Relaxed surfaces of Al2Mo3O12 (Pbcn)

Miller indices refer to the conventional cell with roughly a = 12.5 Å, b = 9.0 Å, c = 9.1 Å. A slab's termination, or an adsorbate's site, needn't be the most stable one. Unless it was free, the lattice is the bulk crystal's, which may come from another functional.

A (100) slab with H added as an adsorbate (8 Al, 1 H, 12 Mo and 48 O atoms, net moment 1 μB), relaxed in r2SCAN with the first 20 atoms held:
69
Lattice="9.0476 0 0 0 9.1303 0 0 0 26.967" pbc="T T F"
O 1.534 0.291 5.959
O 7.485 4.871 5.963
O 1.186 2.921 7.017
O 7.862 7.494 7.03
Mo 0.83 1.168 7.215
O 0.936 5.471 7.237
Mo 8.206 5.737 7.217
O 8.099 0.915 7.253
O 3.637 3.1 7.777
Al 2.144 4.248 7.789
O 5.403 7.659 7.769
Al 6.892 8.816 7.795
O 5.643 1.045 7.933
O 3.385 5.615 7.932
O 1.528 0.64 8.771
O 7.521 5.205 8.776
Mo 4.723 2.229 8.86
Mo 4.315 6.794 8.855
O 1.738 4.046 9.551
O 7.286 8.613 9.558
O 5.805 3.351 9.669
O 3.237 7.918 9.669
O 3.749 1.402 10.074
O 5.292 5.965 10.065
Al 2.267 0.24 10.415
Al 6.775 4.801 10.413
O 8.234 3.637 10.818
O 0.795 8.221 10.829
Mo 0.923 3.436 11.005
Mo 8.106 8.003 11.01
O 1.324 1.732 11.204
O 7.725 6.295 11.196
O 6.028 4.388 12.083
O 3.028 8.942 12.085
O 1.474 4.389 12.371
O 7.531 8.929 12.385
O 5.805 1.734 13.23
O 3.201 6.301 13.239
Mo 5.422 3.443 13.435
Mo 3.599 7.999 13.449
O 3.682 3.647 13.579
O 5.336 8.215 13.668
Al 6.782 0.274 14.034
Al 2.23 4.808 14.031
O 8.219 1.488 14.332
O 0.733 5.996 14.35
O 1.249 3.35 14.784
O 6.18 4.046 14.922
O 7.827 8.031 14.858
O 2.77 8.585 14.91
Mo 0.135 2.262 15.586
Mo 8.873 6.83 15.606
O 6.043 0.742 15.674
O 2.931 5.181 15.654
O 1.003 1.008 16.498
O 7.889 5.672 16.491
O 8.099 3.16 16.649
Al 2.335 8.867 16.637
Al 6.583 4.362 16.673
O 1.006 7.573 16.718
O 3.501 1.071 17.038
Mo 5.28 1.274 17.188
O 5.41 5.586 17.205
Mo 3.545 5.636 17.298
O 5.691 2.99 17.507
O 3.442 7.666 17.578
H 4.224 8.045 18.018
O 5.776 0.24 18.444
O 2.897 4.867 18.65

A (100) slab with H added as an adsorbate (8 Al, 1 H, 12 Mo and 48 O atoms, net moment 1 μB), relaxed in r2SCAN with the first 20 atoms held:
69
Lattice="9.0476 0 0 0 9.1303 0 0 0 26.967" pbc="T T F"
O 1.534 0.291 5.959
O 7.485 4.871 5.963
O 1.186 2.921 7.017
O 7.862 7.494 7.03
Mo 0.83 1.168 7.215
O 0.936 5.471 7.237
Mo 8.206 5.737 7.217
O 8.099 0.915 7.253
O 3.637 3.1 7.777
Al 2.144 4.248 7.789
O 5.403 7.659 7.769
Al 6.892 8.816 7.795
O 5.643 1.045 7.933
O 3.385 5.615 7.932
O 1.528 0.64 8.771
O 7.521 5.205 8.776
Mo 4.723 2.229 8.86
Mo 4.315 6.794 8.855
O 1.738 4.046 9.551
O 7.286 8.613 9.558
O 5.81 3.348 9.669
O 3.225 7.915 9.654
O 3.748 1.401 10.071
O 5.289 5.966 10.069
Al 2.263 0.235 10.41
Al 6.776 4.803 10.412
O 8.246 3.655 10.842
O 0.781 8.232 10.839
Mo 0.937 3.442 11.014
Mo 8.093 8.009 11.022
O 1.329 1.735 11.206
O 7.717 6.299 11.199
O 6.015 4.387 12.078
O 3.037 8.911 12.052
O 1.523 4.388 12.372
O 7.513 8.917 12.41
O 5.868 1.777 13.31
O 3.188 6.314 13.353
Mo 5.459 3.481 13.471
Mo 3.58 8.027 13.467
O 3.72 3.66 13.647
O 5.317 8.24 13.69
Al 6.775 0.244 14.086
Al 2.227 4.787 14.062
O 8.263 1.361 14.413
O 0.73 5.97 14.365
O 1.213 3.316 14.749
O 6.258 4.167 14.912
O 7.758 7.936 14.887
O 2.731 8.731 14.852
Mo 0.179 2.203 15.621
Mo 8.883 6.804 15.627
O 6.02 0.698 15.722
O 2.855 5.073 15.737
O 1.126 1.03 16.531
O 7.966 5.627 16.583
Al 2.448 8.798 16.65
O 8.105 3.071 16.695
Al 6.691 4.296 16.667
O 0.972 7.628 16.699
O 3.572 7.521 17.213
O 3.551 0.972 17.263
Mo 5.314 1.284 17.251
O 5.57 5.636 17.343
Mo 3.523 5.656 17.308
O 5.567 3.079 17.369
H 5.941 6.526 17.395
O 6.072 0.494 18.535
O 2.774 5.159 18.731

A (100) slab with H added as an adsorbate (8 Al, 1 H, 12 Mo and 48 O atoms, net moment 1 μB), relaxed in r2SCAN with the first 20 atoms held:
69
Lattice="9.0476 0 0 0 9.1303 0 0 0 26.967" pbc="T T F"
O 1.534 0.291 5.959
O 7.485 4.871 5.963
O 1.186 2.921 7.017
O 7.862 7.494 7.03
Mo 0.83 1.168 7.215
O 0.936 5.471 7.237
Mo 8.206 5.737 7.217
O 8.099 0.915 7.253
O 3.637 3.1 7.777
Al 2.144 4.248 7.789
O 5.403 7.659 7.769
Al 6.892 8.816 7.795
O 5.643 1.045 7.933
O 3.385 5.615 7.932
O 1.528 0.64 8.771
O 7.521 5.205 8.776
Mo 4.723 2.229 8.86
Mo 4.315 6.794 8.855
O 1.738 4.046 9.551
O 7.286 8.613 9.558
O 5.846 3.341 9.619
O 3.23 7.917 9.663
O 3.76 1.4 10.091
O 5.287 5.955 10.061
Al 2.258 0.235 10.417
Al 6.784 4.802 10.399
O 0.759 8.237 10.829
O 8.288 3.706 10.884
Mo 0.977 3.472 11.05
Mo 8.072 8.027 11.033
O 1.345 1.758 11.216
O 7.668 6.32 11.232
O 5.964 4.274 11.982
O 2.954 8.852 12.085
O 1.591 4.406 12.416
O 7.492 9.011 12.369
Mo 5.55 3.552 13.513
O 3.26 6.308 13.53
Mo 3.541 8.056 13.534
O 6.071 1.867 13.579
O 3.792 3.649 13.71
O 5.261 8.372 13.665
Al 6.847 0.18 14.116
Al 2.303 4.752 14.143
O 8.432 1.161 14.55
O 0.934 5.924 14.623
O 7.726 7.707 14.598
O 6.436 4.578 14.673
O 1.207 3.313 14.776
O 2.691 8.781 14.916
Mo 8.832 6.814 15.63
Mo 0.168 2.234 15.696
O 6.22 0.36 15.849
H 3.712 3.98 15.903
O 3.128 4.764 15.891
O 5.308 3.04 16.392
Al 6.583 4.42 16.488
O 7.943 3.11 16.591
O 7.937 5.685 16.639
O 0.695 7.918 16.652
Al 2.309 8.887 16.703
O 1.187 1.258 16.756
Mo 5.346 1.348 17.054
O 3.65 0.84 17.259
O 5.446 5.422 17.387
O 3.142 7.474 17.379
Mo 3.611 5.713 17.598
O 6.157 1.304 18.529
O 2.833 4.855 18.813

A (100) slab with H added as an adsorbate (8 Al, 1 H, 12 Mo and 48 O atoms, net moment 1 μB), relaxed in r2SCAN with the first 20 atoms held:
69
Lattice="9.0476 0 0 0 9.1303 0 0 0 26.967" pbc="T T F"
O 1.534 0.291 5.959
O 7.485 4.871 5.963
O 1.186 2.921 7.017
O 7.862 7.494 7.03
Mo 0.83 1.168 7.215
O 0.936 5.471 7.237
Mo 8.206 5.737 7.217
O 8.099 0.915 7.253
O 3.637 3.1 7.777
Al 2.144 4.248 7.789
O 5.403 7.659 7.769
Al 6.892 8.816 7.795
O 5.643 1.045 7.933
O 3.385 5.615 7.932
O 1.528 0.64 8.771
O 7.521 5.205 8.776
Mo 4.723 2.229 8.86
Mo 4.315 6.794 8.855
O 1.738 4.046 9.551
O 7.286 8.613 9.558
O 5.812 3.349 9.662
O 3.231 7.915 9.666
O 3.749 1.403 10.074
O 5.29 5.963 10.066
Al 2.263 0.239 10.414
Al 6.778 4.8 10.41
O 8.246 3.648 10.827
O 0.782 8.235 10.847
Mo 0.934 3.441 11.014
Mo 8.092 8.009 11.02
O 1.328 1.736 11.203
O 7.715 6.299 11.202
O 6.03 4.358 12.068
O 3.034 8.94 12.074
O 1.494 4.379 12.389
O 7.49 8.934 12.385
O 5.832 1.743 13.336
O 3.173 6.315 13.296
Mo 5.451 3.457 13.458
Mo 3.571 8.022 13.469
O 3.712 3.66 13.61
O 5.303 8.233 13.711
Al 6.797 0.247 14.078
Al 2.256 4.79 14.057
O 8.283 1.445 14.327
O 0.767 5.915 14.445
O 1.319 3.323 14.817
O 7.832 7.938 14.785
O 6.236 4.139 14.897
O 2.715 8.658 14.892
Mo 0.177 2.234 15.588
Mo 8.852 6.789 15.633
O 3.036 5.178 15.691
O 6.197 0.611 15.768
O 1.036 1.013 16.525
O 7.859 5.658 16.548
O 8.142 3.139 16.655
Al 6.638 4.249 16.664
O 0.913 7.616 16.738
Al 2.343 8.835 16.661
Mo 5.28 1.137 17.225
Mo 3.682 5.747 17.248
O 3.479 0.95 17.285
O 5.642 2.904 17.334
O 5.457 5.455 17.336
O 3.422 7.528 17.352
O 2.88 4.975 18.515
H 5.795 8.21 18.489
O 5.932 0.033 18.597

A (100) slab with F added as an adsorbate (8 Al, 1 F, 12 Mo and 48 O atoms, net moment 1 μB), relaxed in r2SCAN with the first 48 atoms held:
69
Lattice="9.0476 0 0 0 9.1303 0 0 0 26.967" pbc="T T F"
O 1.537 0.3 5.963
O 7.51 4.865 5.963
O 1.183 2.93 7.021
O 7.865 7.495 7.021
Mo 0.833 1.175 7.219
Mo 8.215 5.74 7.219
O 8.103 0.916 7.258
O 0.945 5.481 7.258
O 3.637 3.091 7.774
Al 2.149 4.248 7.796
O 5.411 7.656 7.774
Al 6.898 8.813 7.796
O 5.648 1.041 7.937
O 3.4 5.607 7.937
O 1.53 0.647 8.775
O 7.517 5.212 8.775
Mo 4.727 2.227 8.859
Mo 4.321 6.792 8.859
O 1.752 4.042 9.559
O 7.295 8.607 9.559
O 5.81 3.354 9.664
O 3.238 7.919 9.664
O 3.754 1.403 10.077
O 5.293 5.968 10.077
Al 2.268 0.238 10.414
Al 6.78 4.803 10.414
O 8.249 3.651 10.826
O 0.799 8.216 10.826
Mo 0.938 3.436 11.015
Mo 8.11 8.001 11.015
O 1.324 1.729 11.206
O 7.724 6.294 11.206
O 6.032 4.371 12.081
O 3.016 8.936 12.081
O 1.508 4.371 12.386
O 7.54 8.936 12.386
O 5.848 1.729 13.261
O 3.2 6.294 13.261
Mo 5.461 3.436 13.452
Mo 3.586 8.001 13.452
O 3.725 3.651 13.641
O 5.322 8.216 13.641
Al 6.792 0.238 14.053
Al 2.256 4.803 14.053
O 8.278 1.403 14.39
O 0.77 5.968 14.39
O 1.286 3.354 14.803
O 7.762 7.919 14.803
O 6.285 4.036 14.908
O 2.763 8.594 14.904
O 5.956 0.74 15.633
Mo 0.226 2.209 15.608
Mo 8.842 6.792 15.611
O 3.006 5.204 15.687
O 1.181 1.04 16.525
O 7.916 5.601 16.523
O 8.207 3.09 16.701
Al 6.704 4.217 16.661
O 0.9 7.641 16.692
Al 2.395 8.777 16.665
O 3.671 0.849 17.147
Mo 5.429 1.081 17.337
O 5.46 5.374 17.262
Mo 3.689 5.698 17.257
O 5.771 2.824 17.394
O 3.362 7.46 17.451
O 6.771 8.905 17.536
O 2.93 4.833 18.487
F 5.44 0.803 19.191

A (100) slab (8 Al, 12 Mo and 48 O atoms), relaxed in HSE06+D4 with the first 48 atoms held:
68
Lattice="9.0476 0 0 0 9.1303 0 0 0 26.967" pbc="T T F"
O 1.537 0.3 5.963
O 7.51 4.865 5.963
O 1.183 2.93 7.021
O 7.865 7.495 7.021
Mo 0.833 1.175 7.219
Mo 8.215 5.74 7.219
O 8.103 0.916 7.258
O 0.945 5.481 7.258
O 3.637 3.091 7.774
Al 2.149 4.248 7.796
O 5.411 7.656 7.774
Al 6.898 8.813 7.796
O 5.648 1.041 7.937
O 3.4 5.607 7.937
O 1.53 0.647 8.775
O 7.517 5.212 8.775
Mo 4.727 2.227 8.859
Mo 4.321 6.792 8.859
O 1.752 4.042 9.559
O 7.295 8.607 9.559
O 5.81 3.354 9.664
O 3.238 7.919 9.664
O 3.754 1.403 10.077
O 5.293 5.968 10.077
Al 2.268 0.238 10.414
Al 6.78 4.803 10.414
O 8.249 3.651 10.826
O 0.799 8.216 10.826
Mo 0.938 3.436 11.015
Mo 8.11 8.001 11.015
O 1.324 1.729 11.206
O 7.724 6.294 11.206
O 6.032 4.371 12.081
O 3.016 8.936 12.081
O 1.508 4.371 12.386
O 7.54 8.936 12.386
O 5.848 1.729 13.261
O 3.2 6.294 13.261
Mo 5.461 3.436 13.452
Mo 3.586 8.001 13.452
O 3.725 3.651 13.641
O 5.322 8.216 13.641
Al 6.792 0.238 14.053
Al 2.256 4.803 14.053
O 8.278 1.403 14.39
O 0.77 5.968 14.39
O 1.286 3.354 14.803
O 7.762 7.919 14.803
O 6.273 4.046 14.885
O 2.774 8.611 14.885
Mo 0.207 2.23 15.584
Mo 8.841 6.795 15.584
O 6.057 0.636 15.688
O 2.99 5.201 15.688
O 1.127 1.054 16.499
O 7.921 5.619 16.499
Al 6.682 4.256 16.644
Al 2.366 8.821 16.644
O 8.175 3.102 16.65
O 0.872 7.667 16.65
O 3.592 0.907 17.17
Mo 5.357 1.175 17.22
O 5.456 5.472 17.17
Mo 3.69 5.74 17.22
O 5.718 2.918 17.39
O 3.33 7.483 17.39
O 6.054 0.318 18.474
O 2.993 4.883 18.474

A (100) slab with F added as an adsorbate (8 Al, 1 F, 12 Mo and 48 O atoms, net moment 1 μB), relaxed in HSE06+D4 with the first 48 atoms held:
69
Lattice="9.0476 0 0 0 9.1303 0 0 0 26.967" pbc="T T F"
O 1.537 0.3 5.963
O 7.51 4.865 5.963
O 1.183 2.93 7.021
O 7.865 7.495 7.021
Mo 0.833 1.175 7.219
Mo 8.215 5.74 7.219
O 8.103 0.916 7.258
O 0.945 5.481 7.258
O 3.637 3.091 7.774
Al 2.149 4.248 7.796
O 5.411 7.656 7.774
Al 6.898 8.813 7.796
O 5.648 1.041 7.937
O 3.4 5.607 7.937
O 1.53 0.647 8.775
O 7.517 5.212 8.775
Mo 4.727 2.227 8.859
Mo 4.321 6.792 8.859
O 1.752 4.042 9.559
O 7.295 8.607 9.559
O 5.81 3.354 9.664
O 3.238 7.919 9.664
O 3.754 1.403 10.077
O 5.293 5.968 10.077
Al 2.268 0.238 10.414
Al 6.78 4.803 10.414
O 8.249 3.651 10.826
O 0.799 8.216 10.826
Mo 0.938 3.436 11.015
Mo 8.11 8.001 11.015
O 1.324 1.729 11.206
O 7.724 6.294 11.206
O 6.032 4.371 12.081
O 3.016 8.936 12.081
O 1.508 4.371 12.386
O 7.54 8.936 12.386
O 5.848 1.729 13.261
O 3.2 6.294 13.261
Mo 5.461 3.436 13.452
Mo 3.586 8.001 13.452
O 3.725 3.651 13.641
O 5.322 8.216 13.641
Al 6.792 0.238 14.053
Al 2.256 4.803 14.053
O 8.278 1.403 14.39
O 0.77 5.968 14.39
O 1.286 3.354 14.803
O 7.762 7.919 14.803
O 6.286 4.042 14.882
O 2.762 8.599 14.879
O 5.96 0.737 15.633
Mo 0.226 2.214 15.585
Mo 8.841 6.795 15.588
O 3.002 5.199 15.684
O 1.177 1.052 16.493
O 7.92 5.612 16.493
Al 6.707 4.229 16.631
O 0.888 7.654 16.649
Al 2.389 8.789 16.636
O 8.211 3.097 16.659
O 3.676 0.855 17.101
O 5.453 5.383 17.211
Mo 3.694 5.709 17.227
Mo 5.415 1.103 17.299
O 5.768 2.829 17.34
O 3.355 7.46 17.396
O 6.753 8.936 17.56
O 2.953 4.861 18.459
F 5.405 0.856 19.15

A (012) slab (24 Al, 36 Mo and 144 O atoms), relaxed in r2SCAN with the first 113 atoms held:
204
Lattice="12.541 0 0 0 20.2681 0 0 0 29.766" pbc="T T F"
O 3.058 2.538 11.59
Mo 8.092 0.255 11.739
O 6.531 1.064 11.697
Al 4.772 1.801 11.655
Al 1.498 11.931 11.653
O 9.483 12.613 11.706
Mo 1.821 15.416 11.819
O 11.753 0.531 11.852
O 1.757 5.08 11.993
O 5.482 15.671 11.974
O 1.21 10.1 12.069
O 8.43 7.697 12.287
Mo 0 8.836 12.284
O 12.28 12.335 12.271
O 4.111 0.233 12.479
O 0.261 15.862 12.495
Mo 0 19.361 12.481
O 11.331 18.098 12.696
O 10.784 2.85 12.772
O 7.059 12.526 12.791
O 0.788 7.398 12.913
Mo 10.72 12.781 12.946
Mo 4.449 7.674 13.026
Al 7.769 6.128 13.111
O 6.01 6.865 13.068
O 3.058 15.584 13.059
Al 11.043 16.266 13.113
O 9.483 5.391 13.175
O 4.514 17.788 13.292
O 5.061 2.554 13.375
O 11.331 9.414 13.428
O 2.159 12.2 13.404
O 8.43 20.036 13.4
O 10.784 14.448 13.511
O 3.212 6.577 13.628
O 12.28 5.103 13.735
Al 1.498 5.84 13.692
Al 4.772 15.97 13.691
O 9.329 16.652 13.744
Mo 10.72 4.294 13.777
O 7.059 4.57 13.89
Mo 4.449 19.455 13.857
O 4.514 9.118 14.031
O 0.788 19.71 14.012
O 5.061 14.139 14.107
O 10.382 11.735 14.325
Mo 6.271 12.875 14.322
O 6.531 16.374 14.308
Mo 6.271 3.132 14.519
O 2.159 4.272 14.516
O 6.01 19.901 14.533
O 7.48 1.868 14.734
O 8.027 6.889 14.81
O 11.753 16.565 14.829
O 5.482 11.437 14.951
Mo 8.092 16.82 14.984
Al 11.043 10.167 15.149
O 0.261 10.904 15.106
Mo 1.821 11.713 15.064
O 3.212 19.623 15.097
Al 7.769 0.037 15.15
O 9.329 9.43 15.213
O 1.757 1.559 15.33
O 10.382 3.807 15.437
O 1.21 6.593 15.413
O 4.111 16.239 15.441
O 7.48 13.453 15.466
O 8.027 18.487 15.549
Al 4.772 9.878 15.73
O 3.058 10.616 15.666
Al 1.498 20.009 15.728
O 9.483 0.423 15.782
Mo 8.092 8.333 15.815
O 6.531 9.141 15.773
Mo 1.821 3.226 15.895
O 11.753 8.609 15.928
O 5.482 3.48 16.05
O 1.757 13.157 16.069
O 1.21 18.177 16.145
O 12.28 0.145 16.346
O 8.43 15.774 16.362
Mo 0 16.914 16.36
O 0.261 3.672 16.57
Mo 0 7.171 16.557
O 4.111 8.31 16.554
O 11.331 5.907 16.772
O 10.784 10.927 16.848
O 7.059 0.336 16.867
Mo 10.72 0.591 17.022
O 0.788 15.476 16.989
O 3.058 3.393 17.135
O 6.01 14.943 17.144
Mo 4.449 15.751 17.102
Al 11.043 4.076 17.188
Al 7.769 14.206 17.186
O 9.483 13.469 17.251
O 4.514 5.598 17.368
O 2.159 0.01 17.479
O 8.43 7.846 17.475
O 5.061 10.632 17.451
O 11.331 17.492 17.504
O 10.784 2.258 17.586
O 3.212 14.654 17.703
Al 4.772 3.779 17.766
O 9.329 4.462 17.82
O 12.28 13.18 17.81
Al 1.498 13.917 17.768
Mo 4.449 7.264 17.933
Mo 10.72 12.372 17.853
O 7.059 12.648 17.966
O 0.788 7.519 18.088
O 4.514 17.196 18.107
O 5.061 1.948 18.183
O 4.33 0.219 7.299
O 4.408 11.983 8.21
O 10.89 15.524 8.529
O 7.146 4.32 8.814
O 6.115 18.887 8.79
Mo 4.486 19.763 8.8
O 4.369 9.332 9.043
O 9.287 17.82 8.958
O 2.933 18.775 9.06
O 12.38 17.786 9.378
Al 7.56 18.046 9.394
O 2.251 4.111 9.454
O 4.77 14.64 9.511
Mo 10.765 16.871 9.517
O 5.082 6.15 9.646
O 9.334 8.11 9.597
Mo 4.374 11.077 9.618
O 6.997 16.436 9.629
Al 1.557 18.014 9.837
Al 4.97 7.89 9.867
O 4.557 0.786 9.978
Mo 6.237 4.79 10.154
O 6.63 8.312 10.161
O 7.274 13.688 10.447
Mo 6.118 15.069 10.428
O 2.139 16.449 10.39
O 5.87 11.432 10.541
O 2.86 11.519 10.528
O 0.037 2.839 10.738
O 5.429 3.324 10.789
O 11.775 8.516 10.801
Mo 8.276 8.642 10.784
O 7.906 19.007 10.851
O 9.417 1.298 11.021
Mo 1.761 3.618 10.98
O 8.325 10.455 10.965
Al 7.623 12.066 11.176
O 1.692 13.762 11.242
O 10.545 16.258 11.159
Al 11.117 2.044 11.305
O 7.377 5.386 11.377
O 4.039 8.123 11.351
O 1.304 18.888 11.364
Mo 6.415 0.827 18.439
O 10.472 19.791 18.414
O 2.223 12.359 18.507
O 6.332 4.198 18.611
O 5.979 7.729 18.671
Mo 6.231 11.218 18.656
O 11.861 4.403 18.821
O 8.004 15.175 18.815
O 7.367 9.874 19.018
Mo 8.053 4.675 19.092
O 3.185 7.351 19.135
Al 7.851 8.127 19.189
Al 11.052 18.118 19.175
Mo 1.856 19.693 19.167
O 7.678 1.547 19.29
O 0.259 18.849 19.311
O 5.774 19.658 19.317
O 10.222 11.956 19.492
O 1.087 14.661 19.476
O 9.271 17.729 19.515
Al 4.932 18.166 19.544
O 7.929 6.378 19.61
O 2.205 9.563 19.743
Al 1.406 7.918 19.764
O 3.25 18.678 19.826
Mo 2.003 11.342 19.976
O 5.379 11.649 20.047
Mo 7.998 16.519 19.98
O 1.779 0.805 20.109
O 11.548 16.597 20.09
O 6.278 17.183 20.15
O 9.241 8.603 20.22
Mo 12.12 5.312 20.372
O 1.139 6.284 20.438
O 0.28 11.591 20.354
O 8.522 3.86 20.477
O 10.868 6.533 20.523
O 12.427 8.646 20.507
Mo 12.459 15.164 20.722
Al 11.239 11.97 20.971
Mo 10.753 8.696 21.23
O 11.421 13.725 21.23
O 2.886 11.908 21.288
O 8.441 15.881 21.465
O 12.071 4.244 21.68
O 10.721 10.51 21.722
O 0.799 15.672 22.055
O 10.623 8 22.746

A (010) slab (16 Al, 24 Mo and 96 O atoms), relaxed in r2SCAN:
136
Lattice="9.1303 0 0 0 12.541 0 0 0 34.3153" pbc="T T F"
O 1.529 5.121 7.156
O 3.036 7.42 7.156
O 3.752 1.797 7.364
O 0.813 10.744 7.364
Mo 2.283 6.271 8.146
Mo 3.575 1.779 9.029
Mo 0.991 10.762 9.029
O 3.573 5.419 9.176
O 0.992 7.122 9.176
O 1.854 2.045 9.466
O 2.711 10.496 9.466
O 4.084 0.164 9.675
O 0.481 12.377 9.675
O 4.62 3.046 9.759
O 9.075 9.495 9.759
Al 4.624 4.749 10.381
Al 9.071 7.792 10.381
Al 0.486 1.436 10.486
Al 4.08 11.105 10.486
O 8.914 3.119 10.672
O 4.781 9.422 10.672
O 8.661 5.97 10.942
O 5.034 6.571 10.942
O 6.337 4.391 11.116
O 7.358 8.15 11.116
O 8.017 0.855 11.385
O 5.678 11.686 11.385
Mo 8.063 4.437 11.509
Mo 5.632 8.104 11.509
O 3.607 4.457 11.857
O 0.958 8.084 11.857
O 1.48 1.207 12.007
O 3.085 11.334 12.007
Mo 6.848 0 12.377
Mo 2.283 0 13.012
O 8.357 4.371 13.255
O 5.338 8.17 13.255
O 6.034 1.166 13.428
O 7.662 11.375 13.428
Mo 3.513 4.472 13.612
Mo 1.052 8.069 13.612
O 3.458 0.827 14.003
O 1.834 4.189 14.031
O 2.731 8.352 14.031
O 1.107 11.714 14.003
O 4.034 6.035 14.227
O 0.531 6.506 14.227
O 4.564 3.228 14.265
O 0.001 9.313 14.265
Al 0.242 4.749 14.848
Al 4.324 7.792 14.848
Al 4.934 1.525 14.922
Al 8.762 11.016 14.922
O 0.006 3 15.432
O 4.559 9.541 15.432
O 8.43 0.218 15.599
O 5.265 12.323 15.599
O 7.869 5.277 15.818
O 5.826 7.264 15.818
O 6.385 2.194 15.898
O 7.31 10.347 15.898
Mo 8.079 1.828 16.21
Mo 5.616 10.713 16.21
O 3.782 1.863 16.371
O 1.309 5.224 16.428
O 3.257 7.317 16.428
O 0.783 10.678 16.371
Mo 6.848 6.271 16.861
Mo 2.283 6.271 17.454
O 8.348 1.863 17.944
O 5.874 5.224 17.887
O 7.822 7.317 17.887
O 5.348 10.678 17.944
Mo 3.514 1.828 18.106
Mo 1.051 10.713 18.106
O 1.82 2.194 18.417
O 2.745 10.347 18.417
O 3.304 5.277 18.498
O 1.261 7.264 18.498
O 3.865 0.218 18.717
O 0.7 12.323 18.717
O 4.571 3 18.883
O 9.124 9.541 18.883
Al 0.369 1.525 19.393
Al 4.196 11.016 19.393
Al 4.807 4.749 19.467
Al 8.889 7.792 19.467
O 9.129 3.228 20.05
O 8.599 6.035 20.088
O 5.096 6.506 20.088
O 4.566 9.313 20.05
O 8.023 0.827 20.312
O 6.399 4.189 20.284
O 7.296 8.352 20.284
O 5.672 11.714 20.312
Mo 8.079 4.472 20.704
Mo 5.617 8.069 20.704
O 1.469 1.166 20.887
O 3.096 11.375 20.887
O 3.792 4.371 21.06
O 0.773 8.17 21.06
Mo 6.848 0 21.303
Mo 2.283 0 21.938
O 6.045 1.207 22.308
O 7.65 11.334 22.308
O 8.172 4.457 22.458
O 5.523 8.084 22.458
Mo 3.498 4.437 22.806
Mo 1.067 8.104 22.806
O 3.452 0.855 22.93
O 1.113 11.686 22.93
O 1.772 4.391 23.199
O 2.793 8.15 23.199
O 4.096 5.97 23.373
O 0.469 6.571 23.373
O 4.349 3.119 23.644
O 0.216 9.422 23.644
Al 5.051 1.436 23.829
Al 8.645 11.105 23.829
Al 0.059 4.749 23.934
Al 4.506 7.792 23.934
O 8.649 0.164 24.64
O 0.055 3.046 24.556
O 4.51 9.495 24.556
O 5.046 12.377 24.64
O 6.419 2.045 24.849
O 7.276 10.496 24.849
O 8.138 5.419 25.139
O 5.557 7.122 25.139
Mo 8.14 1.779 25.286
Mo 5.556 10.762 25.286
Mo 6.848 6.271 26.169
O 8.317 1.797 26.951
O 5.378 10.744 26.951
O 6.094 5.121 27.16
O 7.601 7.42 27.16
